Relaxed structures: Pca21 CoAsS(010) on I-4 Cu2ZnSnS4(100)

2 cells of CoAsS(010) on 1 of Cu2ZnSnS4(100), with [100] along [010]; the film is strained by −2.7% and −2.8% in the plane and +1.1% along its normal. The learned potential PET-MAD placed the film on the substrate, for up to three pairs of terminations. DFT then relaxed up to 6 Å on each side of the interface, with the rest of the substrate held and the rest of the film rigid, and the same atoms of each slab alone.

The strained slab of Pca21 CoAsS(010) alone (32 As, 32 Co and 32 S atoms), relaxed in r2SCAN+rVV10:
96
Lattice="5.3958 0 0 0 10.7689 0 0 0 34.56" pbc="T T F"
S 4.938 0.391 6.77
S 0.952 3.082 6.77
S 4.938 5.775 6.77
S 0.952 8.467 6.77
Co 1.512 1.134 7.526
Co 4.378 3.827 7.526
Co 1.512 6.519 7.526
Co 4.378 9.211 7.526
As 3.664 1.737 8.094
As 2.225 4.429 8.093
As 3.664 7.122 8.094
As 2.225 9.813 8.093
As 0.95 1.755 9.606
As 4.94 4.447 9.606
As 0.95 7.14 9.606
As 4.94 9.832 9.606
Co 4.253 1.109 10.321
Co 1.636 3.801 10.32
Co 4.253 6.493 10.321
Co 1.636 9.186 10.32
S 2.231 0.457 10.954
S 3.658 3.149 10.954
S 2.231 5.841 10.954
S 3.658 8.534 10.954
S 4.924 0.458 12.385
S 0.963 3.15 12.383
S 4.924 5.843 12.385
S 0.963 8.534 12.383
Co 1.56 1.105 13.015
Co 4.33 3.801 13.015
Co 1.56 6.49 13.015
Co 4.33 9.185 13.015
As 3.648 1.737 13.755
As 2.239 4.428 13.753
As 3.648 7.122 13.755
As 2.239 9.812 13.753
As 0.949 1.737 15.19
As 4.938 4.428 15.19
As 0.949 7.122 15.19
As 4.938 9.813 15.19
Co 4.256 1.102 15.93
Co 1.633 3.802 15.927
Co 4.256 6.486 15.93
Co 1.633 9.187 15.927
S 2.226 0.459 16.558
S 3.66 3.147 16.558
S 2.226 5.843 16.558
S 3.66 8.532 16.558
S 4.924 0.458 17.996
S 0.963 3.15 17.995
S 4.924 5.843 17.996
S 0.963 8.534 17.995
Co 1.56 1.105 18.626
Co 4.33 3.801 18.626
Co 1.56 6.49 18.626
Co 4.33 9.185 18.626
As 3.648 1.737 19.366
As 2.239 4.428 19.364
As 3.648 7.122 19.366
As 2.239 9.812 19.364
As 0.949 1.737 20.801
As 4.938 4.428 20.801
As 0.949 7.122 20.801
As 4.938 9.813 20.801
Co 4.256 1.102 21.541
Co 1.633 3.802 21.538
Co 4.256 6.486 21.541
Co 1.633 9.187 21.538
S 2.226 0.459 22.17
S 3.66 3.147 22.17
S 2.226 5.843 22.17
S 3.66 8.532 22.17
S 4.931 0.456 23.605
S 0.959 3.147 23.603
S 4.931 5.84 23.605
S 0.959 8.531 23.603
Co 1.55 1.118 24.214
Co 4.342 3.81 24.214
Co 1.55 6.502 24.214
Co 4.342 9.195 24.214
As 2.249 4.453 24.949
As 2.249 9.837 24.949
As 3.64 1.762 24.952
As 3.64 7.147 24.952
As 0.951 1.772 26.475
As 4.94 4.463 26.474
As 0.951 7.156 26.475
As 4.94 9.848 26.474
Co 4.197 1.158 27.026
Co 1.694 3.852 27.025
Co 4.197 6.543 27.026
Co 1.694 9.237 27.025
S 2.248 0.426 27.766
S 3.644 3.119 27.768
S 2.248 5.81 27.766
S 3.644 8.503 27.768

The interface (32 As, 32 Co, 18 Cu, 68 S, 9 Sn and 9 Zn atoms), relaxed in r2SCAN+rVV10:
168
Lattice="5.3958 0 0 0 10.7689 0 0 0 60.48" pbc="T T F"
S 1.429 9.623 6.914
S 3.938 6.584 6.979
Sn 2.661 8.156 8.228
Cu 0.255 10.191 8.621
Zn 5.148 5.97 8.678
Cu 2.686 2.675 9.446
S 1.24 1.166 9.772
S 4.138 4.163 9.824
S 1.423 6.748 9.922
S 4.058 9.38 9.902
Cu 2.729 5.372 11.199
Cu 0.019 8.05 11.183
Zn 2.709 10.719 11.197
Sn 0.029 2.676 11.287
S 4.102 6.687 12.499
S 1.262 9.462 12.537
S 1.463 4.11 12.633
S 3.975 1.28 12.662
Cu 0 0 13.925
Cu 2.698 2.692 13.925
Zn 0 5.385 13.925
Sn 2.698 8.077 13.925
S 1.393 1.3 15.196
S 3.968 4.085 15.23
S 4.125 9.469 15.318
S 1.305 6.684 15.353
Zn 2.698 0 16.623
Sn 0 2.692 16.623
Cu 2.698 5.385 16.623
Cu 0 8.077 16.623
S 4.091 6.684 17.893
S 1.27 9.469 17.928
S 1.428 4.085 18.016
S 4.003 1.3 18.05
Cu 0 0 19.321
Cu 2.698 2.692 19.321
Zn 0 5.385 19.321
Sn 2.698 8.077 19.321
S 1.393 1.3 20.591
S 3.968 4.085 20.626
S 1.305 6.684 20.748
S 4.125 9.469 20.714
Zn 2.698 0 22.019
Sn 0 2.692 22.019
Cu 2.698 5.385 22.019
Cu 0 8.077 22.019
S 4.091 6.684 23.289
S 1.27 9.469 23.324
S 4.003 1.3 23.446
S 1.428 4.085 23.412
Cu 0 0 24.717
Cu 2.698 2.692 24.717
Zn 0 5.385 24.717
Sn 2.698 8.077 24.717
S 1.365 1.316 25.962
S 3.963 4.066 26.026
S 1.328 6.653 26.14
S 4.152 9.488 26.086
Zn 2.782 0.123 27.344
Sn 0.011 2.713 27.445
Cu 0.036 8.078 27.385
Cu 2.633 5.26 27.471
S 4.009 6.735 28.541
S 1.364 9.539 28.538
S 1.294 4.087 28.886
S 3.896 1.435 28.966
Cu 5.091 10.515 29.671
Sn 2.689 8.181 30.102
Cu 2.577 2.874 30.276
Zn 5.018 6.333 30.517
S 1.736 6.059 31.082
S 5.002 8.812 31.121
S 2.615 3.091 32.514
S 3.954 0.482 32.613
S 4.061 5.837 32.675
S 2.574 8.58 32.758
Co 4.574 3.863 33.333
Co 2.037 6.561 33.258
Co 4.556 9.253 33.274
Co 2.008 1.181 33.356
As 5.259 1.787 33.936
As 1.311 4.478 33.887
As 5.332 7.189 33.952
As 1.25 9.907 33.982
As 2.592 1.796 35.442
As 4.013 4.498 35.436
As 2.607 7.18 35.431
As 3.984 9.871 35.431
Co 1.916 3.849 36.121
Co 4.674 1.158 36.159
Co 4.699 6.545 36.152
Co 1.9 9.239 36.169
S 1.303 0.509 36.792
S 5.286 3.198 36.78
S 1.325 5.891 36.774
S 5.273 8.586 36.785
S 4.014 0.51 38.209
S 2.579 3.203 38.211
S 4.014 5.895 38.209
S 2.579 8.588 38.211
Co 1.986 1.161 38.841
Co 4.611 3.851 38.84
Co 1.986 6.546 38.841
Co 4.611 9.235 38.84
As 5.29 1.788 39.578
As 1.303 4.482 39.581
As 5.29 7.173 39.578
As 1.303 9.867 39.581
As 2.593 1.789 41.015
As 4 4.482 41.016
As 2.593 7.174 41.015
As 4 9.867 41.016
Co 4.684 1.163 41.752
Co 1.911 3.847 41.756
Co 4.684 6.547 41.752
Co 1.911 9.231 41.756
S 1.315 0.508 42.384
S 5.277 3.204 42.384
S 1.315 5.893 42.384
S 5.277 8.588 42.384
S 4.014 0.51 43.82
S 2.579 3.203 43.822
S 4.014 5.895 43.82
S 2.579 8.588 43.822
Co 1.986 1.161 44.452
Co 4.611 3.851 44.452
Co 1.986 6.546 44.452
Co 4.611 9.235 44.452
As 5.29 1.788 45.19
As 1.303 4.482 45.192
As 5.29 7.173 45.19
As 1.303 9.867 45.192
As 2.593 1.789 46.627
As 4 4.482 46.627
As 2.593 7.174 46.627
As 4 9.867 46.627
Co 4.684 1.163 47.364
Co 1.911 3.847 47.367
Co 4.684 6.547 47.364
Co 1.911 9.231 47.367
S 1.315 0.508 47.995
S 5.277 3.204 47.996
S 1.315 5.893 47.995
S 5.277 8.588 47.996
S 4.01 0.508 49.429
S 2.587 3.201 49.431
S 4.01 5.892 49.429
S 2.587 8.585 49.431
Co 1.997 1.171 50.039
Co 4.601 3.863 50.04
Co 1.997 6.555 50.039
Co 4.601 9.247 50.04
As 5.301 1.813 50.775
As 1.296 4.507 50.778
As 5.301 7.198 50.775
As 1.296 9.892 50.778
As 2.596 1.824 52.3
As 4.002 4.517 52.3
As 2.596 7.208 52.3
As 4.002 9.901 52.3
Co 4.745 1.213 52.851
Co 1.852 3.903 52.851
Co 4.745 6.597 52.851
Co 1.852 9.288 52.851
S 1.299 0.479 53.594
S 5.299 3.171 53.592
S 1.299 5.864 53.594
S 5.299 8.556 53.592
